Relaxed structures from a DFT study of N on C's site at the threading edge (a-type) dislocation in SiC (P63mc)

They can include metastable forms and reference structures, such as a clean host or a free molecule. Learned potentials proposed many of the starting structures, and made any amorphous part.

The defect in the dipole's cell (C239NSi240, charge +1), relaxed in r2SCAN:
480
Lattice="13.9724 -16.1839 0.0157 16.7774 16.1839 -0.0009 0 0 10.0766" pbc="T T T"
Si 3.01 -3.27 0.007
Si 8.905 -3.331 0.008
Si 11.855 -3.2 0.007
Si 9.949 -0.523 0.007
Si 16.024 -0.385 0.008
Si 26.496 -0.408 0.013
Si 23.332 -0.293 0.019
Si 4.047 2.109 0.011
Si 7.648 2.098 0.023
Si 9.007 4.911 0.001
Si 21.185 5.194 0.008
Si 13.549 7.701 0.003
Si 16.635 7.723 0.005
Si 19.65 7.724 0.005
Si 18.178 10.348 0.008
Si 12.038 10.41 0.002
Si 15.135 10.417 0.004
Si 16.808 13.047 0.003
Si 13.748 13.079 -0.001
Si 4.807 -0.773 0.077
Si 7.113 -0.802 0.111
Si 19.167 -0.25 0.071
C 5.959 -3.473 1.849
C 19.707 2.607 1.842
C 14.842 -13.967 1.9
C 10.424 -11.255 1.89
C 13.495 -11.276 1.898
C 16.629 -11.312 1.908
C 8.997 -8.596 1.883
C 12.038 -8.607 1.892
C 15.119 -8.588 1.9
C 18.237 -8.564 1.907
C 21.336 -8.541 1.909
C 7.485 -6.01 1.876
C 10.505 -5.964 1.887
C 13.533 -5.905 1.895
C 16.622 -5.842 1.899
C 22.9 -5.761 1.906
C 19.764 -5.726 1.912
C 8.909 -3.365 1.884
C 3.023 -3.266 1.888
C 11.855 -3.225 1.895
C 14.89 -3.165 1.897
C 18.027 -3.051 1.903
C 24.612 -3.081 1.907
C 21.385 -2.947 1.894
C 7.297 -0.759 1.936
C 4.676 -0.682 1.927
C 1.834 -0.496 1.875
C 10.035 -0.544 1.886
C 12.972 -0.456 1.89
C 15.982 -0.391 1.895
C 26.525 -0.418 1.901
C 29.587 -0.447 1.898
C 23.42 -0.313 1.902
C 18.966 -0.123 1.891
C 4.106 2.097 1.897
C 7.507 2.059 1.904
C 10.778 2.215 1.893
C 28.509 2.248 1.893
C 13.879 2.299 1.882
C 25.481 2.3 1.883
C 16.847 2.404 1.863
C 22.585 2.485 1.855
C 5.821 4.816 1.894
C 8.979 4.887 1.901
C 12.105 4.977 1.891
C 15.154 5.039 1.883
C 24.192 5.026 1.876
C 18.142 5.124 1.872
C 21.177 5.138 1.88
C 22.722 7.648 1.877
C 10.475 7.671 1.892
C 13.575 7.707 1.873
C 16.594 7.73 1.869
C 19.645 7.696 1.879
C 21.201 10.216 1.875
C 18.177 10.331 1.885
C 12.055 10.386 1.89
C 15.136 10.363 1.871
C 16.816 13.027 1.887
C 13.763 13.057 1.888
Si 13.207 -14.859 2.528
Si 11.918 -12.163 2.526
Si 15.017 -12.183 2.524
Si 10.499 -9.494 2.525
Si 13.566 -9.495 2.526
Si 16.672 -9.492 2.527
Si 19.789 -9.509 2.526
Si 9.003 -6.861 2.523
Si 5.951 -6.82 2.522
Si 12.032 -6.839 2.524
Si 15.097 -6.785 2.525
Si 18.216 -6.711 2.527
Si 21.325 -6.68 2.532
Si 7.457 -4.295 2.515
Si 4.453 -4.249 2.516
Si 10.424 -4.214 2.522
Si 13.415 -4.12 2.523
Si 16.515 -4.031 2.524
Si 26.134 -4.004 2.536
Si 22.967 -3.938 2.549
Si 19.725 -3.847 2.541
Si 5.979 -1.772 2.511
Si 8.729 -1.621 2.521
Si 3.192 -1.503 2.534
Si 11.572 -1.44 2.52
Si 14.562 -1.377 2.513
Si 17.682 -1.251 2.5
Si 24.901 -1.303 2.544
Si 27.999 -1.345 2.533
Si 5.714 0.976 2.471
Si 9.284 1.176 2.505
Si 2.369 1.256 2.506
Si 12.438 1.317 2.512
Si 15.473 1.387 2.506
Si 23.919 1.445 2.534
Si 26.918 1.356 2.528
Si 18.394 1.534 2.481
Si 4.209 3.914 2.502
Si 7.419 3.894 2.501
Si 10.591 4.017 2.51
Si 13.679 4.084 2.514
Si 25.646 4.069 2.523
Si 16.695 4.159 2.51
Si 22.657 4.228 2.529
Si 19.667 4.306 2.525
Si 8.927 6.721 2.516
Si 12.033 6.775 2.514
Si 15.099 6.806 2.519
Si 21.183 6.849 2.524
Si 24.234 6.762 2.522
Si 18.124 6.85 2.517
Si 19.67 9.418 2.523
Si 10.476 9.491 2.52
Si 13.58 9.489 2.519
Si 16.644 9.478 2.522
Si 18.271 12.083 2.523
Si 15.257 12.151 2.516
Si 17.062 14.808 2.517
Si 21.098 1.822 2.646
Si 21.882 -1.257 2.658
C 5.958 -1.862 4.328
C 13.257 -14.868 4.427
C 11.941 -12.172 4.421
C 15.036 -12.188 4.424
C 10.507 -9.504 4.416
C 13.575 -9.501 4.422
C 16.678 -9.495 4.429
C 19.794 -9.522 4.435
C 9.004 -6.872 4.406
C 12.03 -6.851 4.416
C 5.945 -6.83 4.402
C 15.094 -6.792 4.425
C 18.219 -6.716 4.434
C 21.329 -6.693 4.439
C 4.444 -4.278 4.388
C 7.457 -4.326 4.391
C 10.419 -4.239 4.405
C 13.393 -4.135 4.418
C 16.497 -4.041 4.429
C 26.161 -4.018 4.435
C 19.735 -3.833 4.444
C 8.755 -1.698 4.401
C 3.235 -1.526 4.408
C 11.529 -1.467 4.414
C 14.506 -1.403 4.41
C 28.06 -1.362 4.426
C 17.604 -1.303 4.396
C 21.969 -1.285 4.405
C 24.978 -1.308 4.428
C 5.658 1.056 4.416
C 9.261 1.177 4.422
C 2.407 1.258 4.417
C 12.384 1.308 4.417
C 26.972 1.343 4.421
C 15.409 1.38 4.411
C 23.971 1.421 4.412
C 18.31 1.576 4.392
C 21.122 1.682 4.385
C 4.214 3.923 4.412
C 7.413 3.868 4.415
C 10.581 4.008 4.415
C 13.661 4.074 4.413
C 25.662 4.057 4.416
C 16.673 4.161 4.407
C 22.671 4.22 4.404
C 19.65 4.289 4.401
C 8.927 6.708 4.419
C 12.04 6.768 4.417
C 15.094 6.805 4.412
C 18.111 6.848 4.404
C 21.175 6.841 4.4
C 24.237 6.76 4.407
C 19.663 9.406 4.399
C 10.49 9.471 4.422
C 13.596 9.476 4.416
C 16.644 9.468 4.408
C 15.281 12.13 4.412
C 18.287 12.07 4.401
C 17.115 14.787 4.412
C 22.984 -3.978 4.456
Si 14.875 -13.971 5.048
Si 10.44 -11.264 5.045
Si 13.509 -11.283 5.044
Si 16.635 -11.316 5.041
Si 9.002 -8.603 5.044
Si 12.041 -8.617 5.044
Si 15.119 -8.595 5.044
Si 18.236 -8.574 5.046
Si 21.331 -8.553 5.048
Si 7.483 -6.03 5.042
Si 10.5 -5.981 5.043
Si 13.522 -5.917 5.044
Si 16.612 -5.852 5.046
Si 19.764 -5.737 5.045
Si 5.956 -3.519 5.046
Si 8.899 -3.421 5.048
Si 3.051 -3.278 5.035
Si 11.825 -3.244 5.042
Si 14.856 -3.181 5.043
Si 18.007 -3.07 5.049
Si 24.639 -3.082 5.049
Si 4.792 -0.698 5.002
Si 12.898 -0.472 5.046
Si 15.871 -0.381 5.046
Si 26.596 -0.425 5.046
Si 23.487 -0.343 5.026
Si 7.496 2.015 5.039
Si 4.107 2.112 5.023
Si 10.749 2.206 5.037
Si 28.547 2.239 5.048
Si 13.835 2.282 5.041
Si 25.515 2.285 5.048
Si 16.794 2.408 5.049
Si 22.595 2.462 5.031
Si 19.728 2.553 5.036
Si 5.818 4.804 5.031
Si 8.967 4.863 5.028
Si 12.091 4.959 5.032
Si 15.14 5.027 5.035
Si 24.202 5.024 5.044
Si 18.142 5.11 5.04
Si 21.177 5.116 5.032
Si 22.721 7.637 5.04
Si 10.471 7.656 5.033
Si 13.565 7.693 5.036
Si 16.606 7.718 5.038
Si 19.651 7.686 5.037
Si 21.202 10.203 5.04
Si 18.192 10.327 5.034
Si 12.063 10.381 5.034
Si 15.15 10.369 5.037
Si 16.852 13.024 5.035
Si 13.796 13.056 5.033
Si 22.91 -5.782 5.054
Si 21.438 -2.937 5.063
Si 7.27 -1.021 5.098
Si 9.962 -0.563 5.063
Si 1.914 -0.502 5.057
Si 29.655 -0.453 5.054
Si 18.676 -0.057 5.105
C 14.863 -13.968 6.942
C 13.503 -11.272 6.934
C 16.627 -11.308 6.937
C 10.437 -11.25 6.931
C 9.005 -8.579 6.924
C 12.04 -8.598 6.931
C 15.117 -8.587 6.937
C 18.237 -8.577 6.945
C 21.336 -8.551 6.947
C 7.486 -5.998 6.916
C 10.497 -5.947 6.925
C 13.524 -5.898 6.934
C 16.618 -5.847 6.942
C 19.756 -5.743 6.946
C 5.954 -3.498 6.907
C 3.04 -3.278 6.905
C 8.872 -3.349 6.914
C 11.818 -3.219 6.926
C 14.865 -3.164 6.933
C 18.01 -3.068 6.943
C 24.599 -3.067 6.948
C 5.132 -0.783 6.876
C 6.772 -0.807 6.889
C 2.034 -0.51 6.939
C 9.807 -0.548 6.94
C 12.87 -0.465 6.932
C 29.677 -0.453 6.942
C 15.908 -0.407 6.925
C 26.599 -0.423 6.938
C 18.943 -0.302 6.89
C 23.551 -0.339 6.912
C 4.106 2.114 6.927
C 7.585 2.09 6.936
C 10.795 2.231 6.933
C 28.539 2.245 6.937
C 13.873 2.296 6.931
C 25.515 2.298 6.933
C 16.859 2.375 6.928
C 22.627 2.548 6.895
C 19.735 2.588 6.899
C 5.831 4.796 6.933
C 8.996 4.9 6.924
C 12.11 4.987 6.926
C 15.161 5.037 6.923
C 18.152 5.127 6.917
C 24.206 5.056 6.922
C 21.179 5.177 6.901
C 10.475 7.68 6.93
C 13.573 7.71 6.946
C 16.606 7.733 6.939
C 19.643 7.713 6.913
C 22.723 7.671 6.916
C 21.197 10.224 6.913
C 18.182 10.34 6.915
C 12.054 10.396 6.93
C 15.145 10.379 6.944
C 16.845 13.031 6.92
C 13.779 13.062 6.924
C 22.884 -5.746 6.955
C 21.318 -2.883 6.965
Si 4.581 -2.49 7.546
Si 22.328 0.846 7.534
Si 20.116 0.906 7.544
Si 21.194 3.482 7.548
Si 15.096 8.616 7.532
Si 16.52 -13.11 7.57
Si 13.353 -13.049 7.568
Si 11.988 -10.37 7.565
Si 15.081 -10.39 7.565
Si 18.227 -10.431 7.567
Si 8.964 -10.314 7.565
Si 7.491 -7.712 7.563
Si 10.523 -7.703 7.564
Si 13.568 -7.69 7.564
Si 16.663 -7.67 7.566
Si 19.777 -7.612 7.567
Si 22.876 -7.591 7.572
Si 5.96 -5.181 7.563
Si 8.965 -5.095 7.567
Si 11.97 -5.005 7.563
Si 15.026 -4.965 7.563
Si 18.138 -4.887 7.564
Si 24.483 -4.864 7.567
Si 21.314 -4.778 7.571
Si 7.344 -2.545 7.569
Si 10.249 -2.33 7.564
Si 13.259 -2.257 7.561
Si 16.335 -2.2 7.562
Si 26.251 -2.192 7.565
Si 19.524 -2.074 7.556
Si 23.072 -2.08 7.568
Si 3.757 0.342 7.567
Si 8.089 0.337 7.586
Si 0.559 0.447 7.56
Si 11.233 0.452 7.568
Si 14.289 0.514 7.568
Si 25.152 0.532 7.566
Si 28.205 0.478 7.57
Si 17.28 0.613 7.577
Si 5.838 2.927 7.57
Si 9.123 3.091 7.557
Si 12.276 3.192 7.558
Si 27.069 3.17 7.567
Si 15.313 3.259 7.563
Si 24.126 3.323 7.559
Si 18.249 3.395 7.558
Si 7.387 5.773 7.554
Si 10.518 5.859 7.553
Si 13.613 5.913 7.553
Si 16.637 5.972 7.555
Si 19.66 5.997 7.558
Si 22.716 5.957 7.561
Si 21.191 8.514 7.558
Si 12.013 8.603 7.551
Si 18.148 8.601 7.553
Si 19.733 11.164 7.555
Si 13.624 11.29 7.55
Si 16.71 11.269 7.552
Si 18.424 13.904 7.554
Si 15.378 13.962 7.553
C 8.951 -10.309 9.447
C 7.489 -7.696 9.442
C 5.961 -5.151 9.434
C 8.981 -5.077 9.449
C 4.522 -2.478 9.429
C 7.401 -2.503 9.435
C 3.564 0.367 9.435
C 8.287 0.377 9.442
C 11.346 0.48 9.45
C 17.443 0.617 9.443
C 20.402 0.899 9.428
C 22.034 0.858 9.427
C 15.359 3.281 9.444
C 24.092 3.325 9.433
C 18.284 3.403 9.423
C 21.195 3.533 9.414
C 13.639 5.946 9.448
C 16.636 5.998 9.441
C 19.657 6.018 9.437
C 22.716 5.976 9.438
C 21.186 8.526 9.44
N 15.098 8.62 9.448
C 18.117 8.609 9.443
C 19.712 11.166 9.445
C 13.62 11.272 9.449
C 16.68 11.256 9.447
C 18.369 13.907 9.446
C 15.331 13.963 9.449
C 14.431 -15.728 9.46
C 16.49 -13.102 9.473
C 13.316 -13.04 9.463
C 11.974 -10.361 9.457
C 15.071 -10.382 9.467
C 18.229 -10.432 9.474
C 10.522 -7.694 9.452
C 13.569 -7.679 9.461
C 16.668 -7.663 9.468
C 19.78 -7.602 9.474
C 11.986 -4.987 9.457
C 15.045 -4.949 9.462
C 18.153 -4.872 9.468
C 24.477 -4.861 9.47
C 21.317 -4.779 9.476
C 10.3 -2.303 9.453
C 13.312 -2.237 9.458
C 16.388 -2.179 9.463
C 26.209 -2.196 9.467
C 19.58 -2.053 9.48
C 23.024 -2.087 9.474
C 14.39 0.535 9.455
C 25.025 0.543 9.463
C 28.121 0.485 9.463
C 5.843 2.885 9.467
C 9.16 3.11 9.465
C 12.322 3.217 9.455
C 27.03 3.182 9.453
C 7.391 5.775 9.461
C 10.535 5.874 9.458
C 8.914 8.598 9.459
C 12.04 8.61 9.452
Si 14.812 -13.961 10.087
Si 13.481 -11.265 10.085
Si 16.61 -11.303 10.088
Si 10.416 -11.24 10.082
Si 8.997 -8.573 10.081
Si 12.035 -8.59 10.082
Si 15.113 -8.579 10.083
Si 18.235 -8.572 10.085
Si 21.335 -8.544 10.088
Si 7.487 -5.976 10.081
Si 10.505 -5.939 10.082
Si 13.534 -5.886 10.082
Si 16.627 -5.836 10.081
Si 19.755 -5.742 10.088
Si 22.882 -5.739 10.085
Si 5.955 -3.434 10.065
Si 14.902 -3.146 10.081
Si 24.57 -3.052 10.087
Si 18.045 -3.047 10.08
Si 21.321 -2.912 10.073
Si 1.902 -0.497 10.069
Si 12.963 -0.447 10.082
Si 29.592 -0.439 10.089
Si 10.849 2.244 10.079
Si 13.932 2.308 10.075
Si 25.458 2.311 10.08
Si 28.486 2.255 10.084
Si 16.927 2.382 10.066
Si 22.561 2.533 10.062
Si 19.81 2.576 10.059
Si 5.828 4.795 10.071
Si 12.126 4.998 10.077
Si 15.182 5.04 10.079
Si 18.181 5.127 10.076
Si 24.186 5.052 10.077
Si 10.476 7.684 10.075
Si 22.727 7.682 10.079
Si 21.204 10.246 10.079

The defect in the dipole's cell (C239NSi240, net moment 1 μB), relaxed in r2SCAN:
480
Lattice="13.9724 -16.1839 0.0157 16.7774 16.1839 -0.0009 0 0 10.0766" pbc="T T T"
Si 19.754 -5.729 0.014
Si 3.007 -3.275 0.006
Si 8.9 -3.332 0.009
Si 11.848 -3.201 0.008
Si 24.573 -3.048 0.013
Si 21.312 -2.882 0.014
Si 9.943 -0.523 0.006
Si 26.502 -0.407 0.016
Si 19.141 -0.266 0.029
Si 23.351 -0.296 0.037
Si 4.051 2.109 0.011
Si 7.652 2.101 0.023
Si 21.19 5.184 0.007
Si 16.81 13.042 0.001
Si 13.745 13.076 -0.001
Si 4.803 -0.776 0.077
Si 7.108 -0.802 0.11
C 5.955 -3.478 1.849
C 18.802 -0.132 1.833
C 14.848 -13.967 1.9
C 10.431 -11.253 1.889
C 13.498 -11.277 1.898
C 16.633 -11.311 1.908
C 8.999 -8.598 1.882
C 12.038 -8.608 1.892
C 15.117 -8.59 1.9
C 18.237 -8.558 1.907
C 21.334 -8.527 1.91
C 7.483 -6.014 1.876
C 10.501 -5.965 1.887
C 13.527 -5.908 1.895
C 16.614 -5.847 1.899
C 19.759 -5.705 1.913
C 22.886 -5.719 1.909
C 8.902 -3.364 1.885
C 3.02 -3.27 1.887
C 11.847 -3.226 1.896
C 14.877 -3.17 1.898
C 18 -3.06 1.904
C 24.614 -3.07 1.907
C 21.353 -2.834 1.91
C 7.287 -0.756 1.938
C 4.672 -0.687 1.926
C 1.835 -0.496 1.875
C 10.026 -0.543 1.885
C 12.959 -0.458 1.888
C 15.95 -0.398 1.889
C 26.543 -0.415 1.904
C 29.594 -0.447 1.899
C 23.483 -0.308 1.914
C 4.112 2.096 1.897
C 7.513 2.061 1.904
C 10.782 2.217 1.893
C 28.517 2.248 1.893
C 13.885 2.295 1.882
C 25.502 2.309 1.882
C 16.852 2.399 1.864
C 19.761 2.538 1.869
C 22.59 2.471 1.877
C 5.824 4.82 1.894
C 8.981 4.893 1.901
C 12.107 4.978 1.89
C 15.164 5.034 1.881
C 24.195 5.021 1.875
C 18.168 5.092 1.871
C 21.187 5.123 1.877
C 22.724 7.641 1.877
C 10.468 7.686 1.893
C 13.566 7.698 1.887
C 16.616 7.709 1.881
C 19.654 7.684 1.877
C 21.2 10.21 1.874
C 18.177 10.324 1.882
C 12.055 10.391 1.889
C 15.139 10.373 1.885
C 16.817 13.027 1.887
C 13.764 13.06 1.889
Si 13.212 -14.863 2.527
Si 11.922 -12.164 2.525
Si 15.021 -12.184 2.524
Si 10.5 -9.495 2.524
Si 13.566 -9.497 2.526
Si 16.674 -9.491 2.526
Si 19.793 -9.501 2.526
Si 8.999 -6.863 2.523
Si 5.947 -6.826 2.521
Si 12.027 -6.84 2.524
Si 15.092 -6.789 2.525
Si 18.216 -6.702 2.528
Si 21.324 -6.657 2.531
Si 4.447 -4.256 2.515
Si 7.452 -4.298 2.515
Si 10.416 -4.213 2.522
Si 13.404 -4.123 2.524
Si 16.499 -4.044 2.526
Si 26.133 -4.003 2.534
Si 22.943 -3.868 2.543
Si 19.717 -3.809 2.542
Si 5.971 -1.778 2.511
Si 8.72 -1.617 2.522
Si 3.188 -1.509 2.533
Si 11.561 -1.44 2.52
Si 14.538 -1.383 2.517
Si 17.604 -1.29 2.519
Si 24.914 -1.298 2.539
Si 28.006 -1.348 2.532
Si 5.724 0.966 2.469
Si 9.291 1.182 2.505
Si 2.374 1.252 2.505
Si 12.442 1.319 2.512
Si 15.475 1.384 2.508
Si 23.949 1.449 2.519
Si 26.928 1.354 2.527
Si 18.388 1.545 2.487
Si 4.215 3.915 2.501
Si 7.426 3.899 2.5
Si 10.597 4.022 2.51
Si 13.687 4.088 2.512
Si 25.652 4.072 2.52
Si 16.704 4.157 2.508
Si 22.66 4.207 2.521
Si 19.695 4.258 2.517
Si 8.93 6.733 2.515
Si 12.035 6.784 2.516
Si 15.103 6.807 2.516
Si 18.134 6.83 2.516
Si 21.184 6.837 2.521
Si 24.234 6.756 2.519
Si 19.665 9.408 2.52
Si 10.472 9.515 2.518
Si 13.585 9.485 2.517
Si 16.641 9.465 2.519
Si 15.256 12.145 2.519
Si 18.266 12.074 2.521
Si 17.063 14.802 2.516
Si 21.754 -0.962 2.634
Si 21.144 1.565 2.595
C 5.953 -1.866 4.328
N 21.161 1.852 4.332
C 13.254 -14.867 4.427
C 11.941 -12.173 4.421
C 15.038 -12.188 4.424
C 10.507 -9.505 4.415
C 13.573 -9.503 4.421
C 16.679 -9.494 4.429
C 19.794 -9.516 4.435
C 9.003 -6.872 4.406
C 12.026 -6.853 4.416
C 5.944 -6.831 4.401
C 15.088 -6.796 4.426
C 18.215 -6.712 4.435
C 21.325 -6.675 4.438
C 4.441 -4.282 4.387
C 7.453 -4.327 4.391
C 10.413 -4.239 4.405
C 13.384 -4.137 4.419
C 16.482 -4.049 4.43
C 26.154 -4.009 4.436
C 19.72 -3.819 4.447
C 8.748 -1.694 4.402
C 3.229 -1.53 4.407
C 11.524 -1.466 4.415
C 14.5 -1.404 4.413
C 28.047 -1.358 4.427
C 17.579 -1.308 4.408
C 24.936 -1.298 4.43
C 5.663 1.051 4.415
C 9.268 1.179 4.422
C 2.409 1.257 4.417
C 12.399 1.307 4.417
C 26.959 1.345 4.421
C 15.444 1.366 4.41
C 23.939 1.429 4.409
C 18.403 1.516 4.393
C 4.218 3.923 4.411
C 7.416 3.872 4.415
C 10.584 4.009 4.414
C 13.67 4.07 4.412
C 16.696 4.133 4.406
C 25.663 4.059 4.416
C 22.68 4.236 4.4
C 19.67 4.278 4.396
C 8.924 6.715 4.419
C 12.032 6.769 4.416
C 15.1 6.793 4.41
C 18.124 6.83 4.401
C 21.179 6.84 4.398
C 24.241 6.763 4.405
C 19.661 9.4 4.398
C 10.479 9.494 4.422
C 13.593 9.476 4.415
C 16.645 9.46 4.406
C 15.279 12.136 4.411
C 18.283 12.065 4.4
C 17.11 14.787 4.412
C 22.961 -3.917 4.452
C 21.777 -1.145 4.463
Si 14.875 -13.973 5.047
Si 10.441 -11.265 5.045
Si 13.51 -11.286 5.044
Si 16.637 -11.316 5.04
Si 9.003 -8.602 5.043
Si 12.04 -8.618 5.044
Si 15.118 -8.598 5.044
Si 18.237 -8.57 5.046
Si 21.333 -8.541 5.047
Si 7.479 -6.031 5.042
Si 10.496 -5.98 5.043
Si 13.517 -5.919 5.044
Si 16.606 -5.856 5.047
Si 19.76 -5.723 5.046
Si 5.951 -3.523 5.046
Si 8.892 -3.419 5.048
Si 3.044 -3.285 5.034
Si 11.818 -3.243 5.042
Si 14.846 -3.182 5.043
Si 17.988 -3.075 5.05
Si 4.786 -0.705 5.002
Si 12.899 -0.473 5.046
Si 15.895 -0.402 5.042
Si 26.579 -0.424 5.049
Si 23.441 -0.328 5.042
Si 7.503 2.02 5.038
Si 4.11 2.11 5.022
Si 10.759 2.21 5.037
Si 28.543 2.237 5.048
Si 13.858 2.281 5.039
Si 25.504 2.287 5.049
Si 16.85 2.371 5.045
Si 22.601 2.504 5.014
Si 19.763 2.561 5.019
Si 5.822 4.808 5.03
Si 8.972 4.87 5.027
Si 12.097 4.963 5.033
Si 15.156 5.016 5.036
Si 24.209 5.031 5.043
Si 18.155 5.098 5.039
Si 21.184 5.123 5.033
Si 22.722 7.637 5.039
Si 10.47 7.668 5.033
Si 13.566 7.689 5.035
Si 16.614 7.707 5.036
Si 19.65 7.68 5.037
Si 21.196 10.197 5.039
Si 18.186 10.319 5.035
Si 12.065 10.385 5.037
Si 15.151 10.369 5.037
Si 16.848 13.02 5.036
Si 13.795 13.056 5.036
Si 22.902 -5.745 5.05
Si 24.634 -3.07 5.053
Si 21.405 -2.884 5.059
Si 7.261 -1.016 5.096
Si 9.958 -0.561 5.063
Si 1.91 -0.505 5.057
Si 29.649 -0.455 5.054
Si 18.846 -0.17 5.06
C 14.865 -13.968 6.942
C 10.439 -11.25 6.93
C 13.504 -11.273 6.934
C 16.629 -11.308 6.936
C 9.006 -8.581 6.923
C 12.039 -8.599 6.931
C 15.116 -8.588 6.937
C 18.236 -8.573 6.945
C 21.335 -8.542 6.947
C 7.485 -6 6.916
C 10.494 -5.948 6.925
C 13.519 -5.9 6.934
C 16.612 -5.85 6.943
C 19.752 -5.735 6.948
C 5.952 -3.5 6.907
C 3.039 -3.282 6.904
C 8.868 -3.35 6.914
C 11.813 -3.22 6.926
C 14.857 -3.168 6.933
C 17.999 -3.074 6.945
C 5.129 -0.785 6.875
C 6.769 -0.808 6.889
C 2.034 -0.51 6.939
C 9.804 -0.548 6.941
C 12.868 -0.468 6.932
C 29.677 -0.453 6.942
C 15.907 -0.417 6.923
C 26.599 -0.421 6.939
C 18.936 -0.318 6.901
C 23.554 -0.337 6.923
C 4.109 2.114 6.926
C 7.588 2.092 6.936
C 10.801 2.23 6.933
C 28.539 2.245 6.936
C 13.885 2.29 6.928
C 25.514 2.298 6.933
C 16.883 2.355 6.924
C 22.62 2.538 6.877
C 19.765 2.565 6.878
C 5.833 4.8 6.932
C 8.998 4.904 6.923
C 12.115 4.985 6.925
C 15.172 5.027 6.922
C 18.166 5.109 6.916
C 24.208 5.052 6.921
C 21.185 5.17 6.902
C 10.471 7.687 6.929
C 13.57 7.703 6.926
C 16.617 7.721 6.919
C 19.649 7.707 6.912
C 22.725 7.668 6.914
C 21.196 10.221 6.912
C 18.182 10.335 6.915
C 12.055 10.398 6.931
C 15.147 10.382 6.924
C 16.846 13.031 6.92
C 13.778 13.065 6.925
C 22.88 -5.728 6.953
C 24.597 -3.062 6.951
C 21.309 -2.868 6.966
Si 4.577 -2.494 7.546
Si 22.334 0.839 7.549
Si 20.12 0.881 7.547
Si 13.355 -13.051 7.567
Si 16.522 -13.111 7.569
Si 11.989 -10.371 7.565
Si 15.082 -10.391 7.565
Si 18.23 -10.428 7.567
Si 8.965 -10.317 7.565
Si 7.49 -7.714 7.562
Si 10.521 -7.705 7.564
Si 13.566 -7.692 7.564
Si 16.661 -7.671 7.566
Si 19.778 -7.604 7.568
Si 22.878 -7.579 7.571
Si 5.956 -5.184 7.563
Si 8.961 -5.096 7.567
Si 11.966 -5.006 7.563
Si 15.021 -4.968 7.563
Si 18.132 -4.888 7.565
Si 24.488 -4.86 7.57
Si 21.311 -4.761 7.574
Si 7.339 -2.545 7.569
Si 10.244 -2.33 7.564
Si 13.254 -2.258 7.561
Si 16.328 -2.204 7.561
Si 26.253 -2.193 7.57
Si 19.514 -2.076 7.559
Si 23.072 -2.078 7.576
Si 3.755 0.34 7.566
Si 8.086 0.338 7.585
Si 0.559 0.444 7.56
Si 11.232 0.452 7.568
Si 14.293 0.51 7.563
Si 25.156 0.532 7.57
Si 28.206 0.476 7.57
Si 17.296 0.589 7.56
Si 5.841 2.93 7.569
Si 9.129 3.095 7.557
Si 12.285 3.193 7.557
Si 27.07 3.169 7.566
Si 15.331 3.252 7.558
Si 24.123 3.318 7.556
Si 18.272 3.376 7.552
Si 21.201 3.476 7.553
Si 7.391 5.78 7.553
Si 10.524 5.866 7.554
Si 13.62 5.916 7.555
Si 16.649 5.969 7.558
Si 19.664 5.992 7.559
Si 22.718 5.956 7.561
Si 21.19 8.509 7.558
Si 12.023 8.599 7.555
Si 15.101 8.611 7.556
Si 18.144 8.591 7.556
Si 19.727 11.157 7.556
Si 13.634 11.286 7.555
Si 16.704 11.262 7.555
Si 18.421 13.9 7.555
Si 15.379 13.958 7.554
C 8.953 -10.312 9.446
C 7.492 -7.699 9.442
C 5.961 -5.153 9.434
C 8.979 -5.078 9.449
C 4.52 -2.48 9.428
C 7.397 -2.503 9.435
C 3.566 0.368 9.435
C 8.284 0.377 9.442
C 11.342 0.475 9.449
C 17.433 0.603 9.437
C 22.04 0.848 9.44
C 20.408 0.88 9.435
C 15.37 3.269 9.441
C 24.091 3.318 9.431
C 18.309 3.378 9.424
C 21.204 3.518 9.419
C 13.634 5.928 9.449
C 16.662 5.973 9.442
C 19.668 6.007 9.436
C 22.721 5.971 9.437
C 21.196 8.52 9.44
C 15.1 8.618 9.448
C 18.141 8.598 9.443
C 19.714 11.163 9.445
C 16.688 11.271 9.449
C 18.372 13.912 9.446
C 15.332 13.966 9.45
C 14.434 -15.726 9.46
C 16.494 -13.101 9.472
C 13.319 -13.04 9.462
C 11.977 -10.362 9.457
C 15.072 -10.383 9.466
C 18.23 -10.428 9.474
C 10.523 -7.696 9.452
C 13.568 -7.681 9.461
C 16.665 -7.664 9.467
C 19.776 -7.593 9.475
C 22.878 -7.572 9.476
C 11.982 -4.988 9.458
C 15.039 -4.953 9.462
C 18.144 -4.873 9.469
C 24.476 -4.854 9.471
C 21.31 -4.758 9.483
C 10.295 -2.305 9.453
C 13.305 -2.24 9.458
C 16.377 -2.186 9.463
C 26.208 -2.186 9.47
C 19.561 -2.059 9.479
C 23.024 -2.08 9.48
C 14.386 0.528 9.452
C 25.034 0.549 9.465
C 28.126 0.487 9.463
C 5.846 2.889 9.467
C 9.162 3.112 9.464
C 12.325 3.209 9.455
C 27.035 3.183 9.452
C 7.393 5.782 9.461
C 10.536 5.877 9.458
C 12.022 8.607 9.454
C 13.618 11.293 9.452
Si 14.815 -13.963 10.086
Si 13.484 -11.266 10.084
Si 16.614 -11.302 10.087
Si 10.42 -11.241 10.082
Si 8.998 -8.575 10.081
Si 12.035 -8.592 10.082
Si 15.112 -8.581 10.083
Si 18.236 -8.567 10.085
Si 21.335 -8.532 10.088
Si 7.484 -5.979 10.081
Si 10.502 -5.94 10.082
Si 13.53 -5.888 10.082
Si 16.622 -5.838 10.081
Si 22.879 -5.721 10.088
Si 5.952 -3.437 10.064
Si 14.892 -3.15 10.082
Si 18.029 -3.052 10.082
Si 1.903 -0.499 10.069
Si 12.957 -0.448 10.08
Si 16.011 -0.392 10.079
Si 29.595 -0.443 10.089
Si 10.854 2.243 10.078
Si 13.938 2.306 10.072
Si 25.464 2.312 10.078
Si 28.49 2.253 10.084
Si 16.936 2.374 10.061
Si 22.567 2.522 10.085
Si 19.826 2.553 10.079
Si 5.833 4.8 10.071
Si 9.013 4.918 10.077
Si 12.134 4.998 10.074
Si 15.191 5.042 10.071
Si 24.188 5.047 10.076
Si 18.192 5.11 10.072
Si 10.477 7.697 10.073
Si 13.574 7.713 10.073
Si 16.622 7.725 10.075
Si 19.654 7.718 10.078
Si 22.729 7.677 10.079
Si 21.201 10.24 10.078
Si 18.172 10.339 10.077
Si 12.046 10.409 10.072
Si 15.136 10.39 10.075
